Relaxed structures from a DFT study of the etch step (*N)2SiF2 + HCl(g) → (*N)SiClF2 + *NH (HCl breaking the Si-N back bond; once the site has reacted with 1 HF; the site also has a dative bond to *NH2) on β-Si3N4(0001) with 6.0 OH and 6.0 NH per nm²

They can include metastable forms, forms that only their symmetry keeps from distorting, and reference structures, such as a clean host or a free molecule. Many lattices were held, and may come from another functional. Learned potentials proposed many of the starting structures, and made any amorphous part.

A slab (1 Cl, 2 F, 37 H, 60 N, 8 O and 45 Si atoms), relaxed in r2SCAN+rVV10 with the first 60 atoms held:
153
Lattice="13.1581 0 0 -6.5791 11.3953 0 0 0 25" pbc="T T F"
H 10.907 0.976 6
H 6.859 1.361 6
H 1.971 1.461 6
H 4.328 4.775 6
H 0.28 5.159 6
H 8.55 5.26 6
H -2.251 8.573 6
H 6.859 8.958 6
H 1.971 9.058 6
H 4.546 1.866 6.36
H -0.657 2.727 6.36
H 9.269 3.005 6.359
H -2.033 5.664 6.36
H 5.922 6.525 6.36
H 2.689 6.803 6.359
H 4.546 9.463 6.36
H -0.657 10.323 6.36
H -3.89 10.602 6.359
N 8.772 0 7.197
Si 10.487 0.212 7.197
Si 7.731 1.379 7.197
Si 1.52 2.207 7.197
N -0.203 2.392 7.197
N 4.609 2.426 7.197
N 8.752 2.779 7.197
N 2.193 3.798 7.197
Si 3.908 4.011 7.197
Si 1.152 5.177 7.197
Si 8.099 6.006 7.197
N -1.97 6.225 7.197
N 6.376 6.191 7.197
N 2.173 6.577 7.197
N -4.386 7.597 7.197
Si -2.672 7.809 7.197
Si 7.731 8.975 7.197
Si 1.52 9.804 7.197
N -0.203 9.989 7.197
N 4.609 10.023 7.197
N -4.406 10.375 7.197
N 4.386 0 8.649
N 10.985 1.02 8.649
N 1.97 1.372 8.649
N 6.783 1.406 8.649
Si 5.059 1.591 8.649
Si -1.152 2.42 8.649
Si 9.251 3.586 8.649
N -2.193 3.799 8.649
N 4.406 4.818 8.649
N 0.203 5.205 8.649
N 8.549 5.171 8.649
Si -1.52 5.389 8.649
Si 5.427 6.218 8.649
Si 2.672 7.384 8.649
N 4.386 7.597 8.649
N -2.173 8.617 8.649
N 1.97 8.969 8.649
N 6.782 9.003 8.649
Si 5.059 9.188 8.649
Si -1.152 10.017 8.649
Si -3.908 11.183 8.649
Si 10.493 0.187 10.087
Si 7.75 1.378 10.086
Si 1.518 2.188 10.148
N -0.215 2.395 10.086
N 4.628 2.419 10.095
N 8.771 2.782 10.094
N 2.2 3.785 10.122
Si 3.914 3.998 10.091
Si 1.163 5.164 10.096
Si 8.084 6.013 10.097
N -1.95 6.217 10.102
N 6.36 6.202 10.094
N 2.169 6.583 10.097
N -4.385 7.597 10.11
Si -2.667 7.805 10.101
Si 7.744 8.993 10.097
Si 1.494 9.798 10.099
N -0.227 9.995 10.104
N 4.617 10.003 10.1
N -4.403 10.405 10.11
N 2.201 11.383 10.114
N 6.821 1.389 11.532
Si 5.106 1.597 11.549
Si -1.201 2.422 11.484
N 4.401 4.828 11.525
N 8.509 5.167 11.545
N -2.201 8.621 11.542
N 6.788 8.983 11.535
N 10.999 0.989 11.552
N 1.912 1.388 11.632
Si 9.235 3.61 11.552
N 10.956 3.807 11.634
N 0.227 5.135 11.558
Si -1.494 5.4 11.567
Si 5.417 6.219 11.552
Si 2.649 7.389 11.56
N 1.932 8.962 11.55
Si 5.08 9.17 11.554
Si -1.191 10.015 11.565
Si -3.932 11.22 11.597
N 4.382 0.026 11.663
N 4.369 7.596 11.664
N -0.207 2.406 12.942
N 4.755 2.539 12.939
N 8.764 2.713 12.945
N -1.979 6.291 12.922
N -4.463 10.309 12.943
Si 10.444 0.186 12.979
Si 7.736 1.342 12.998
Si 3.933 4.025 12.977
Si 1.181 5.102 13.003
Si 8.121 5.997 13.025
N 6.402 6.211 12.969
N 2.15 6.508 12.956
Si -2.7 7.829 13.017
Si 7.722 8.931 13.007
Si 1.507 9.787 13.013
N -0.186 10.001 12.971
N 4.563 10.025 12.964
N 8.761 7.576 13.135
N 2.184 11.366 13.131
N 2.251 3.759 13.175
Si 1.651 2.128 13.288
H -0.417 3.249 13.496
H -0.63 1.701 13.565
H 4.346 1.91 13.629
H 9.509 2.689 13.637
H 6.13 6.967 13.602
H 4.081 9.391 13.604
H 2.885 6.508 13.66
H -0.507 10.685 13.657
H -1.875 5.798 13.802
H -3.927 10.495 13.783
F 2.855 1.184 13.94
H 5.308 5.273 14.158
H 6.026 9.53 14.247
O 10.99 1.096 14.251
O 6.806 1.309 14.341
H 6.133 2.007 14.318
H 8.359 4.213 14.263
O 4.41 4.897 14.3
O 0.108 4.994 14.251
O 8.575 5.154 14.341
H -1.328 8.929 14.313
O 6.727 8.862 14.307
O 2.061 9.005 14.339
H 1.792 8.079 14.418
O -2.254 8.649 14.351
F 1.019 2.056 14.836
H 10.82 0.763 15.138
H 0.539 4.81 15.099
H 3.427 5.325 15.56
Cl 2.512 5.811 16.391

A slab (1 Cl, 2 F, 37 H, 60 N, 8 O and 45 Si atoms), relaxed in r2SCAN+rVV10 with the first 60 atoms held:
153
Lattice="13.1581 0 0 -6.5791 11.3953 0 0 0 25" pbc="T T F"
H 10.907 0.976 6
H 6.859 1.361 6
H 1.971 1.461 6
H 4.328 4.775 6
H 0.28 5.159 6
H 8.55 5.26 6
H -2.251 8.573 6
H 6.859 8.958 6
H 1.971 9.058 6
H 4.546 1.866 6.36
H -0.657 2.727 6.36
H 9.269 3.005 6.359
H -2.033 5.664 6.36
H 5.922 6.525 6.36
H 2.689 6.803 6.359
H 4.546 9.463 6.36
H -0.657 10.323 6.36
H -3.89 10.602 6.359
N 8.772 0 7.197
Si 10.487 0.212 7.197
Si 7.731 1.379 7.197
Si 1.52 2.207 7.197
N -0.203 2.392 7.197
N 4.609 2.426 7.197
N 8.752 2.779 7.197
N 2.193 3.798 7.197
Si 3.908 4.011 7.197
Si 1.152 5.177 7.197
Si 8.099 6.006 7.197
N -1.97 6.225 7.197
N 6.376 6.191 7.197
N 2.173 6.577 7.197
N -4.386 7.597 7.197
Si -2.672 7.809 7.197
Si 7.731 8.975 7.197
Si 1.52 9.804 7.197
N -0.203 9.989 7.197
N 4.609 10.023 7.197
N -4.406 10.375 7.197
N 4.386 0 8.649
N 10.985 1.02 8.649
N 1.97 1.372 8.649
N 6.783 1.406 8.649
Si 5.059 1.591 8.649
Si -1.152 2.42 8.649
Si 9.251 3.586 8.649
N -2.193 3.799 8.649
N 4.406 4.818 8.649
N 0.203 5.205 8.649
N 8.549 5.171 8.649
Si -1.52 5.389 8.649
Si 5.427 6.218 8.649
Si 2.672 7.384 8.649
N 4.386 7.597 8.649
N -2.173 8.617 8.649
N 1.97 8.969 8.649
N 6.782 9.003 8.649
Si 5.059 9.188 8.649
Si -1.152 10.017 8.649
Si -3.908 11.183 8.649
Si 10.496 0.188 10.096
Si 7.749 1.382 10.089
N -0.219 2.407 10.093
N 4.623 2.418 10.092
N 8.765 2.786 10.093
Si 3.913 3.994 10.091
Si 1.163 5.172 10.098
Si 8.078 6.01 10.101
N -1.956 6.22 10.091
N 6.349 6.189 10.103
N 2.18 6.58 10.098
N 8.77 7.593 10.11
Si -2.669 7.806 10.097
Si 7.743 8.988 10.098
Si 1.5 9.803 10.097
N -0.219 9.996 10.097
N 4.624 10.004 10.106
N -4.39 10.387 10.091
N 2.202 11.388 10.114
Si 1.51 2.178 10.15
N 2.195 3.78 10.169
N 6.82 1.414 11.536
Si 5.107 1.589 11.541
Si -1.234 2.442 11.475
N 4.379 4.811 11.542
N -2.178 8.608 11.533
N 1.939 8.965 11.544
N 6.807 9.007 11.548
N 4.4 0.021 11.633
N 11.002 0.998 11.557
N 1.884 1.341 11.619
Si 9.214 3.615 11.556
N 10.931 3.826 11.604
N 0.218 5.162 11.553
N 8.49 5.168 11.551
Si -1.516 5.412 11.556
Si 5.411 6.211 11.57
Si 2.667 7.404 11.554
Si 5.097 9.185 11.574
Si -1.175 10.003 11.56
Si -3.9 11.185 11.565
N 4.382 7.602 11.668
N 4.654 2.477 12.936
N 8.762 2.718 12.95
N -1.99 6.292 12.914
N 2.178 6.508 12.947
N -4.293 10.221 12.896
Si 10.466 0.204 13.012
Si 7.738 1.346 13.006
N -0.296 2.573 12.976
Si 3.919 3.998 12.989
Si 1.121 5.184 13.019
Si 8.111 5.994 13.037
N 6.394 6.2 12.981
Si -2.704 7.835 13.014
Si 7.762 8.947 13.012
Si 1.525 9.804 13.009
N -0.17 10.005 12.958
N 4.571 10.041 12.975
N 8.762 7.564 13.133
N 2.195 11.38 13.121
Si 1.362 1.81 13.261
H -0.392 3.522 13.34
N 2.161 3.719 13.308
H 4.183 1.846 13.586
H 2.925 6.459 13.64
H 6.1 6.928 13.636
F 0.478 0.494 13.736
H -0.886 2.051 13.655
H 9.482 2.728 13.67
H 4.146 9.408 13.651
H -0.504 10.666 13.659
H -1.892 5.8 13.796
H -3.808 10.457 13.755
F 2.639 1.329 14.167
O 10.93 1.145 14.287
O 6.78 1.307 14.325
H 6.068 1.964 14.281
H 8.324 4.231 14.331
O 4.29 4.868 14.321
O 0.125 5.167 14.299
H 5.204 5.201 14.291
H -1.299 8.868 14.342
O 6.792 8.931 14.324
O 2.058 8.994 14.327
H 6.2 9.695 14.339
H 2.152 3.698 14.351
O 8.578 5.163 14.354
H 1.773 8.07 14.352
O -2.237 8.633 14.353
H 11.478 0.792 14.998
H 0.284 4.462 15.001
Cl 0.674 2.712 15.757

A slab (1 Cl, 2 F, 37 H, 60 N, 8 O and 45 Si atoms), relaxed in r2SCAN+rVV10 with the first 60 atoms held:
153
Lattice="13.1581 0 0 -6.5791 11.3953 0 0 0 25" pbc="T T F"
H 10.907 0.976 6
H 6.859 1.361 6
H 1.971 1.461 6
H 4.328 4.775 6
H 0.28 5.159 6
H 8.55 5.26 6
H -2.251 8.573 6
H 6.859 8.958 6
H 1.971 9.058 6
H 4.546 1.866 6.36
H -0.657 2.727 6.36
H 9.269 3.005 6.359
H -2.033 5.664 6.36
H 5.922 6.525 6.36
H 2.689 6.803 6.359
H 4.546 9.463 6.36
H -0.657 10.323 6.36
H -3.89 10.602 6.359
N 8.772 0 7.197
Si 10.487 0.212 7.197
Si 7.731 1.379 7.197
Si 1.52 2.207 7.197
N -0.203 2.392 7.197
N 4.609 2.426 7.197
N 8.752 2.779 7.197
N 2.193 3.798 7.197
Si 3.908 4.011 7.197
Si 1.152 5.177 7.197
Si 8.099 6.006 7.197
N -1.97 6.225 7.197
N 6.376 6.191 7.197
N 2.173 6.577 7.197
N -4.386 7.597 7.197
Si -2.672 7.809 7.197
Si 7.731 8.975 7.197
Si 1.52 9.804 7.197
N -0.203 9.989 7.197
N 4.609 10.023 7.197
N -4.406 10.375 7.197
N 4.386 0 8.649
N 10.985 1.02 8.649
N 1.97 1.372 8.649
N 6.783 1.406 8.649
Si 5.059 1.591 8.649
Si -1.152 2.42 8.649
Si 9.251 3.586 8.649
N -2.193 3.799 8.649
N 4.406 4.818 8.649
N 0.203 5.205 8.649
N 8.549 5.171 8.649
Si -1.52 5.389 8.649
Si 5.427 6.218 8.649
Si 2.672 7.384 8.649
N 4.386 7.597 8.649
N -2.173 8.617 8.649
N 1.97 8.969 8.649
N 6.782 9.003 8.649
Si 5.059 9.188 8.649
Si -1.152 10.017 8.649
Si -3.908 11.183 8.649
Si 10.491 0.188 10.089
Si 7.746 1.376 10.089
Si 1.516 2.192 10.142
N -0.217 2.404 10.087
N 4.621 2.416 10.095
N 8.769 2.78 10.092
N 2.195 3.788 10.122
Si 3.911 4 10.094
Si 1.165 5.176 10.094
Si 8.083 6.013 10.093
N -1.953 6.214 10.099
N 6.359 6.196 10.095
N 2.178 6.586 10.098
N -4.379 7.596 10.108
Si -2.662 7.802 10.1
Si 7.745 8.988 10.098
Si 1.496 9.796 10.101
N -0.226 9.999 10.103
N 4.624 10.007 10.102
N -4.4 10.4 10.112
N 2.199 11.382 10.116
N 10.985 1.004 11.546
N 6.814 1.396 11.534
Si -1.207 2.424 11.481
N 4.389 4.825 11.529
N 8.511 5.166 11.538
N -2.161 8.598 11.549
N 6.797 8.97 11.539
N 1.9 1.382 11.626
Si 5.097 1.601 11.555
Si 9.228 3.604 11.55
N 10.951 3.81 11.64
N 0.225 5.176 11.552
Si -1.495 5.395 11.559
Si 5.412 6.212 11.555
Si 2.663 7.394 11.564
N 1.929 8.958 11.551
Si 5.09 9.178 11.563
Si -1.18 10.02 11.568
Si -3.938 11.215 11.6
N 4.376 0.022 11.67
N 4.38 7.6 11.663
N -0.212 2.423 12.945
N 4.724 2.54 12.943
N 4.586 10.059 12.942
Si 10.45 0.194 12.986
Si 7.731 1.344 13.002
N 8.759 2.719 12.951
Si 3.913 4.039 13
Si 1.18 5.121 13.013
Si 8.111 6.001 13.007
N -2.003 6.243 12.965
N 6.408 6.204 12.963
N 2.178 6.51 12.967
Si -2.691 7.825 13.015
Si 7.722 8.92 13.01
Si 1.524 9.794 13.018
N -0.176 10.019 12.97
N -4.467 10.305 12.955
N 8.778 7.567 13.11
N 2.185 11.376 13.131
N 2.218 3.759 13.17
Si 1.631 2.137 13.259
H -0.408 3.277 13.492
H -0.69 1.736 13.557
H 4.332 1.91 13.64
H 9.509 2.673 13.639
H -2.482 5.624 13.622
H 2.947 6.434 13.636
H 6.095 6.902 13.64
H -0.485 10.717 13.648
H 4.343 9.444 13.714
H -3.881 10.453 13.77
F 2.801 1.189 13.951
O 10.981 1.124 14.246
H -0.569 5.7 14.195
O 6.791 1.314 14.337
H 6.12 2.014 14.311
H 8.41 4.227 14.257
O 4.33 4.923 14.312
O 0.152 5.049 14.284
H 5.255 5.215 14.259
O 8.635 5.169 14.313
H 1.846 8.031 14.282
O -2.236 8.659 14.336
O 6.75 8.79 14.318
H -1.323 8.982 14.268
O 2.039 8.98 14.334
H 6.523 9.598 14.799
F 0.983 2.056 14.866
H 11.19 0.685 15.085
H 0.44 0.848 15.758
Cl 6.374 11.284 16.407

A slab (1 Cl, 2 F, 37 H, 60 N, 8 O and 45 Si atoms), relaxed in r2SCAN+rVV10 with the first 60 atoms held:
153
Lattice="13.1581 0 0 -6.5791 11.3953 0 0 0 25" pbc="T T F"
H 10.907 0.976 6
H 6.859 1.361 6
H 1.971 1.461 6
H 4.328 4.775 6
H 0.28 5.159 6
H 8.55 5.26 6
H -2.251 8.573 6
H 6.859 8.958 6
H 1.971 9.058 6
H 4.546 1.866 6.36
H -0.657 2.727 6.36
H 9.269 3.005 6.359
H -2.033 5.664 6.36
H 5.922 6.525 6.36
H 2.689 6.803 6.359
H 4.546 9.463 6.36
H -0.657 10.323 6.36
H -3.89 10.602 6.359
N 8.772 0 7.197
Si 10.487 0.212 7.197
Si 7.731 1.379 7.197
Si 1.52 2.207 7.197
N -0.203 2.392 7.197
N 4.609 2.426 7.197
N 8.752 2.779 7.197
N 2.193 3.798 7.197
Si 3.908 4.011 7.197
Si 1.152 5.177 7.197
Si 8.099 6.006 7.197
N -1.97 6.225 7.197
N 6.376 6.191 7.197
N 2.173 6.577 7.197
N -4.386 7.597 7.197
Si -2.672 7.809 7.197
Si 7.731 8.975 7.197
Si 1.52 9.804 7.197
N -0.203 9.989 7.197
N 4.609 10.023 7.197
N -4.406 10.375 7.197
N 4.386 0 8.649
N 10.985 1.02 8.649
N 1.97 1.372 8.649
N 6.783 1.406 8.649
Si 5.059 1.591 8.649
Si -1.152 2.42 8.649
Si 9.251 3.586 8.649
N -2.193 3.799 8.649
N 4.406 4.818 8.649
N 0.203 5.205 8.649
N 8.549 5.171 8.649
Si -1.52 5.389 8.649
Si 5.427 6.218 8.649
Si 2.672 7.384 8.649
N 4.386 7.597 8.649
N -2.173 8.617 8.649
N 1.97 8.969 8.649
N 6.782 9.003 8.649
Si 5.059 9.188 8.649
Si -1.152 10.017 8.649
Si -3.908 11.183 8.649
Si 10.494 0.183 10.088
Si 7.746 1.378 10.089
Si 1.515 2.189 10.142
N -0.219 2.396 10.092
N 4.623 2.421 10.097
N 8.771 2.78 10.093
N 2.191 3.786 10.116
Si 3.905 4.002 10.094
Si 1.162 5.172 10.092
Si 8.089 6.016 10.093
N -1.953 6.213 10.099
N 6.363 6.193 10.095
N 2.171 6.585 10.094
N -4.38 7.602 10.111
Si -2.662 7.802 10.102
Si 7.744 8.993 10.1
Si 1.494 9.798 10.099
N -0.226 10 10.103
N 4.619 10.001 10.102
N -4.399 10.402 10.108
N 2.2 11.384 10.12
N 6.814 1.396 11.535
Si -1.203 2.412 11.492
Si 9.232 3.61 11.548
N 4.372 4.835 11.53
N 0.221 5.17 11.548
N 8.552 5.182 11.53
N 1.926 8.959 11.55
N 6.791 8.979 11.538
N 11 0.983 11.557
N 1.904 1.382 11.624
Si 5.096 1.605 11.558
N 10.958 3.799 11.647
Si -1.499 5.391 11.559
Si 5.421 6.205 11.557
Si 2.657 7.39 11.557
N -2.16 8.595 11.551
Si 5.085 9.159 11.558
Si -1.186 10.021 11.566
Si -3.936 11.212 11.596
N 4.378 0.027 11.665
N 4.373 7.589 11.654
N 8.76 2.716 12.94
N 6.431 6.156 12.92
N -4.452 10.284 12.93
Si 10.443 0.178 12.983
Si 7.732 1.348 13
N -0.212 2.394 12.964
N 4.722 2.543 12.951
Si 3.919 4.047 12.991
Si 1.175 5.118 13.003
Si 8.112 5.997 13.008
N -2 6.242 12.966
N 2.163 6.517 12.965
Si -2.692 7.827 13.023
Si 7.716 8.909 13.018
Si 1.509 9.791 13.013
N -0.184 10.021 12.972
N 4.56 10.019 12.962
N 2.219 3.759 13.146
N 8.778 7.566 13.136
N 2.181 11.37 13.144
Si 1.633 2.14 13.256
H -0.409 3.246 13.514
H -0.651 1.698 13.591
H 4.325 1.91 13.643
H 9.501 2.699 13.637
H -2.483 5.624 13.622
H 2.949 6.428 13.614
H 4.104 9.38 13.616
H -0.494 10.72 13.648
H 5.954 6.357 13.793
H -3.919 10.471 13.773
F 2.789 1.177 13.949
H -0.566 5.689 14.199
H 1.856 8.018 14.249
O 10.993 1.085 14.258
O 6.8 1.319 14.341
H 6.13 2.021 14.321
H 8.351 4.245 14.3
O 0.157 5.038 14.282
O 4.34 4.983 14.279
O 8.638 5.169 14.318
O -2.221 8.651 14.344
O 6.758 8.886 14.337
H -1.31 8.974 14.269
O 2.042 8.97 14.321
H 6.06 9.554 14.28
F 1.021 2.142 14.874
H 10.791 0.767 15.143
H 3.953 4.659 15.112
H 2.088 2.818 15.953
Cl 3.011 3.351 16.724

A slab (1 Cl, 2 F, 37 H, 60 N, 8 O and 45 Si atoms), relaxed in r2SCAN+rVV10 with the first 60 atoms held:
153
Lattice="13.1581 0 0 -6.5791 11.3953 0 0 0 25" pbc="T T F"
H 10.907 0.976 6
H 6.859 1.361 6
H 1.971 1.461 6
H 4.328 4.775 6
H 0.28 5.159 6
H 8.55 5.26 6
H -2.251 8.573 6
H 6.859 8.958 6
H 1.971 9.058 6
H 4.546 1.866 6.36
H -0.657 2.727 6.36
H 9.269 3.005 6.359
H -2.033 5.664 6.36
H 5.922 6.525 6.36
H 2.689 6.803 6.359
H 4.546 9.463 6.36
H -0.657 10.323 6.36
H -3.89 10.602 6.359
N 8.772 0 7.197
Si 10.487 0.212 7.197
Si 7.731 1.379 7.197
Si 1.52 2.207 7.197
N -0.203 2.392 7.197
N 4.609 2.426 7.197
N 8.752 2.779 7.197
N 2.193 3.798 7.197
Si 3.908 4.011 7.197
Si 1.152 5.177 7.197
Si 8.099 6.006 7.197
N -1.97 6.225 7.197
N 6.376 6.191 7.197
N 2.173 6.577 7.197
N -4.386 7.597 7.197
Si -2.672 7.809 7.197
Si 7.731 8.975 7.197
Si 1.52 9.804 7.197
N -0.203 9.989 7.197
N 4.609 10.023 7.197
N -4.406 10.375 7.197
N 4.386 0 8.649
N 10.985 1.02 8.649
N 1.97 1.372 8.649
N 6.783 1.406 8.649
Si 5.059 1.591 8.649
Si -1.152 2.42 8.649
Si 9.251 3.586 8.649
N -2.193 3.799 8.649
N 4.406 4.818 8.649
N 0.203 5.205 8.649
N 8.549 5.171 8.649
Si -1.52 5.389 8.649
Si 5.427 6.218 8.649
Si 2.672 7.384 8.649
N 4.386 7.597 8.649
N -2.173 8.617 8.649
N 1.97 8.969 8.649
N 6.782 9.003 8.649
Si 5.059 9.188 8.649
Si -1.152 10.017 8.649
Si -3.908 11.183 8.649
Si 10.494 0.187 10.089
Si 7.747 1.374 10.09
Si 1.513 2.191 10.14
N -0.22 2.403 10.091
N 4.626 2.419 10.097
N 8.77 2.779 10.094
N 2.194 3.787 10.116
Si 3.909 3.999 10.092
Si 1.164 5.172 10.094
Si 8.083 6.014 10.094
N -1.954 6.212 10.1
N 6.36 6.199 10.094
N 2.174 6.585 10.096
N -4.381 7.598 10.115
Si -2.662 7.802 10.103
Si 7.746 8.993 10.096
Si 1.495 9.796 10.099
N -0.225 9.997 10.103
N 4.62 10.004 10.101
N -4.395 10.399 10.108
N 2.202 11.382 10.118
N 6.818 1.388 11.537
Si -1.198 2.42 11.496
N 4.385 4.831 11.521
N 8.514 5.167 11.539
N 1.929 8.957 11.55
N 6.793 8.984 11.535
N 11.003 0.988 11.557
N 1.899 1.381 11.614
Si 5.102 1.61 11.561
Si 9.228 3.605 11.551
N 10.952 3.804 11.647
N 0.224 5.169 11.552
Si -1.496 5.392 11.561
Si 5.412 6.209 11.552
Si 2.657 7.387 11.562
N -2.163 8.598 11.552
Si 5.086 9.168 11.555
Si -1.184 10.023 11.567
Si -3.93 11.22 11.594
N 4.383 0.029 11.661
N 4.375 7.596 11.66
N 4.764 2.568 12.944
N -4.45 10.296 12.935
Si 10.447 0.183 12.984
Si 7.73 1.343 13.005
N -0.203 2.411 12.962
N 8.757 2.716 12.951
Si 3.924 4.048 12.999
Si 1.184 5.111 13.01
Si 8.109 6.001 13.01
N -2.008 6.243 12.962
N 6.409 6.207 12.956
N 2.17 6.512 12.969
Si -2.694 7.828 13.023
Si 7.726 8.925 13.006
Si 1.511 9.791 13.012
N -0.182 10.017 12.973
N 4.567 10.023 12.965
N 8.771 7.57 13.137
N 2.186 11.368 13.132
N 2.231 3.757 13.154
Si 1.658 2.127 13.258
H -0.396 3.259 13.518
H -0.629 1.71 13.588
H 9.515 2.673 13.63
H -2.477 5.625 13.626
H 2.949 6.419 13.627
H 6.107 6.919 13.624
H 4.086 9.388 13.605
H 4.433 1.956 13.686
H -0.495 10.709 13.656
H -3.915 10.486 13.775
F 2.865 1.168 13.872
H 8.401 4.219 14.246
H -0.556 5.692 14.209
O 10.99 1.095 14.256
O 0.158 5.034 14.284
O 4.314 4.962 14.298
H 5.244 5.238 14.273
O 8.628 5.16 14.312
H 1.867 8.023 14.263
O -2.232 8.65 14.346
O 6.737 8.858 14.308
H -1.32 8.973 14.284
O 2.055 8.975 14.319
H 6.036 9.526 14.252
O 6.826 1.275 14.363
H 6.186 1.99 14.468
F 1.066 2.019 14.84
H 10.795 0.778 15.143
H 2.629 2.126 16.03
Cl 3.761 2.245 16.644

A slab (1 Cl, 2 F, 37 H, 60 N, 8 O and 45 Si atoms), relaxed in r2SCAN+rVV10 with the first 60 atoms held:
153
Lattice="13.1581 0 0 -6.5791 11.3953 0 0 0 25" pbc="T T F"
H 10.907 0.976 6
H 6.859 1.361 6
H 1.971 1.461 6
H 4.328 4.775 6
H 0.28 5.159 6
H 8.55 5.26 6
H -2.251 8.573 6
H 6.859 8.958 6
H 1.971 9.058 6
H 4.546 1.866 6.36
H -0.657 2.727 6.36
H 9.269 3.005 6.359
H -2.033 5.664 6.36
H 5.922 6.525 6.36
H 2.689 6.803 6.359
H 4.546 9.463 6.36
H -0.657 10.323 6.36
H -3.89 10.602 6.359
N 8.772 0 7.197
Si 10.487 0.212 7.197
Si 7.731 1.379 7.197
Si 1.52 2.207 7.197
N -0.203 2.392 7.197
N 4.609 2.426 7.197
N 8.752 2.779 7.197
N 2.193 3.798 7.197
Si 3.908 4.011 7.197
Si 1.152 5.177 7.197
Si 8.099 6.006 7.197
N -1.97 6.225 7.197
N 6.376 6.191 7.197
N 2.173 6.577 7.197
N -4.386 7.597 7.197
Si -2.672 7.809 7.197
Si 7.731 8.975 7.197
Si 1.52 9.804 7.197
N -0.203 9.989 7.197
N 4.609 10.023 7.197
N -4.406 10.375 7.197
N 4.386 0 8.649
N 10.985 1.02 8.649
N 1.97 1.372 8.649
N 6.783 1.406 8.649
Si 5.059 1.591 8.649
Si -1.152 2.42 8.649
Si 9.251 3.586 8.649
N -2.193 3.799 8.649
N 4.406 4.818 8.649
N 0.203 5.205 8.649
N 8.549 5.171 8.649
Si -1.52 5.389 8.649
Si 5.427 6.218 8.649
Si 2.672 7.384 8.649
N 4.386 7.597 8.649
N -2.173 8.617 8.649
N 1.97 8.969 8.649
N 6.782 9.003 8.649
Si 5.059 9.188 8.649
Si -1.152 10.017 8.649
Si -3.908 11.183 8.649
Si 10.493 0.187 10.087
Si 7.75 1.378 10.086
Si 1.518 2.188 10.148
N -0.215 2.395 10.086
N 4.629 2.419 10.095
N 8.771 2.782 10.094
N 2.2 3.785 10.122
Si 3.914 3.998 10.091
Si 1.163 5.164 10.096
Si 8.084 6.013 10.097
N -1.95 6.217 10.102
N 6.359 6.201 10.094
N 2.169 6.583 10.096
N -4.385 7.597 10.111
Si -2.667 7.804 10.101
Si 7.744 8.993 10.097
Si 1.494 9.798 10.099
N -0.226 9.994 10.104
N 4.617 10.003 10.1
N -4.403 10.404 10.11
N 2.201 11.383 10.114
N 6.821 1.389 11.532
Si 5.106 1.598 11.55
Si -1.201 2.422 11.484
N 4.4 4.828 11.525
N 8.508 5.167 11.545
N -2.201 8.621 11.542
N 1.932 8.961 11.55
N 6.788 8.983 11.536
N 11 0.989 11.552
N 1.912 1.387 11.631
Si 9.234 3.61 11.552
N 10.956 3.807 11.634
N 0.227 5.134 11.558
Si -1.494 5.4 11.566
Si 5.417 6.218 11.552
Si 2.649 7.389 11.559
Si 5.08 9.17 11.554
Si -1.19 10.015 11.565
Si -3.932 11.219 11.597
N 4.383 0.026 11.663
N 4.369 7.596 11.663
N -0.206 2.406 12.941
N 4.757 2.54 12.939
N 8.764 2.713 12.945
N -1.98 6.291 12.922
N -4.464 10.31 12.943
Si 10.444 0.186 12.979
Si 7.736 1.342 12.998
Si 3.933 4.025 12.978
Si 1.181 5.101 13.003
Si 8.12 5.998 13.026
N 6.402 6.211 12.97
N 2.15 6.507 12.954
Si -2.701 7.829 13.017
Si 7.722 8.932 13.008
Si 1.507 9.787 13.013
N -0.186 10.001 12.971
N 4.562 10.024 12.964
N 8.761 7.577 13.136
N 2.184 11.366 13.132
N 2.251 3.758 13.176
Si 1.651 2.126 13.287
H -0.415 3.25 13.495
H -0.63 1.703 13.566
H 4.35 1.911 13.63
H 9.511 2.688 13.636
H 6.129 6.968 13.603
H 4.079 9.39 13.604
H 2.883 6.51 13.661
H -0.507 10.685 13.657
H -1.879 5.796 13.802
H -3.929 10.498 13.784
F 2.858 1.184 13.938
H 5.308 5.274 14.157
H 6.024 9.53 14.246
O 10.991 1.095 14.251
O 6.808 1.309 14.342
H 6.136 2.008 14.322
H 8.36 4.213 14.261
O 4.41 4.897 14.301
O 0.109 4.995 14.251
O 8.575 5.154 14.341
H -1.326 8.928 14.312
O 6.726 8.863 14.307
O 2.061 9.005 14.339
H 1.795 8.079 14.42
O -2.252 8.649 14.351
F 1.019 2.046 14.834
H 10.812 0.766 15.138
H 0.538 4.811 15.1
H 3.436 5.355 15.555
Cl 2.528 5.862 16.381
